Relaxed surfaces of Zr2O3 (P-4m2)

Miller indices refer to the conventional cell with roughly a = 3.2 Å, c = 5.8 Å. A slab's termination, or an adsorbate's site, needn't be the most stable one. Unless it was free, the lattice is the bulk crystal's, which may come from another functional.

A (101) slab (9 O and 6 Zr atoms), relaxed in RPBE with the first 5 atoms held:
15
Lattice="3.1815 0 0 0 6.5767 0 0 0 22.72" pbc="T T F"
O 1.591 2.812 10.284
O 1.591 0.21 10.664
Zr 0 1.454 11.351
Zr 1.591 4.773 11.368
O 0 3.415 12.436
O 1.591 4.371 7.739
O 1.591 1.705 7.781
Zr 0 3.072 8.499
Zr 1.591 6.381 8.608
O 0 4.925 9.821
O 1.591 1.282 13.022
Zr 0 0.163 14.13
Zr 1.591 3.249 14.074
O 1.591 5.342 14.628
O 0 2.189 15.029

A (101) slab (9 O and 6 Zr atoms), relaxed in RPBE with the first 9 atoms held:
15
Lattice="3.1815 0 0 0 6.5767 0 0 0 22.72" pbc="T T F"
O 1.591 1.705 6.531
O 1.591 4.371 6.489
Zr 0 3.072 7.249
Zr 1.591 6.381 7.358
O 0 4.925 8.571
O 1.591 2.812 9.034
O 1.591 0.21 9.414
Zr 0 1.454 10.101
Zr 1.591 4.773 10.118
O 0 3.591 11.303
O 1.591 1.379 11.758
Zr 0 0.23 12.871
Zr 1.591 3.31 12.873
O 1.591 5.404 13.381
O 0 2.209 13.812

A (101) slab with H added as an adsorbate (1 H, 18 O and 12 Zr atoms), relaxed in RPBE with the first 18 atoms held:
31
Lattice="6.363 0 0 0 6.5767 0 0 0 22.72" pbc="T T F"
O 1.591 1.705 6.531
O 4.772 1.705 6.531
O 1.591 4.371 6.489
O 4.772 4.371 6.489
Zr 0 3.072 7.249
Zr 3.182 3.072 7.249
Zr 1.591 6.381 7.358
Zr 4.772 6.381 7.358
O 0 4.925 8.571
O 3.182 4.925 8.571
O 1.591 2.812 9.034
O 4.772 2.812 9.034
O 1.591 0.21 9.414
O 4.772 0.21 9.414
Zr 0 1.454 10.101
Zr 3.182 1.454 10.101
Zr 1.591 4.773 10.118
Zr 4.772 4.773 10.118
O 3.193 3.522 11.221
O 6.352 3.522 11.221
O 1.591 1.337 11.736
O 4.772 1.342 11.838
O 1.591 5.281 12.596
Zr 1.591 3.187 12.816
Zr 4.772 3.453 12.814
Zr 0.035 0.245 12.94
Zr 3.146 0.245 12.94
O 4.772 5.515 13.519
O 3.213 2.359 13.781
O 6.331 2.359 13.781
H 1.591 0.429 14.216

A (101) slab (18 O and 12 Zr atoms), relaxed in RPBE with the first 18 atoms held:
30
Lattice="6.363 0 0 0 6.5767 0 0 0 22.72" pbc="T T F"
O 1.591 1.705 6.531
O 4.772 1.705 6.531
O 1.591 4.371 6.489
O 4.772 4.371 6.489
Zr 0 3.072 7.249
Zr 3.182 3.072 7.249
Zr 1.591 6.381 7.358
Zr 4.772 6.381 7.358
O 0 4.925 8.571
O 3.182 4.925 8.571
O 1.591 2.812 9.034
O 4.772 2.812 9.034
O 1.591 0.21 9.414
O 4.772 0.21 9.414
Zr 0 1.454 10.101
Zr 3.182 1.454 10.101
Zr 1.591 4.773 10.118
Zr 4.772 4.773 10.118
O 0.015 3.52 11.266
O 3.167 3.52 11.266
O 1.591 1.264 11.74
O 4.772 1.377 11.738
Zr 3.274 0.085 12.817
Zr 6.27 0.085 12.817
Zr 1.591 3.085 12.86
Zr 4.772 3.38 12.868
O 1.591 5.259 12.855
O 4.772 5.32 13.746
O 3.196 2.182 13.781
O 6.348 2.182 13.781
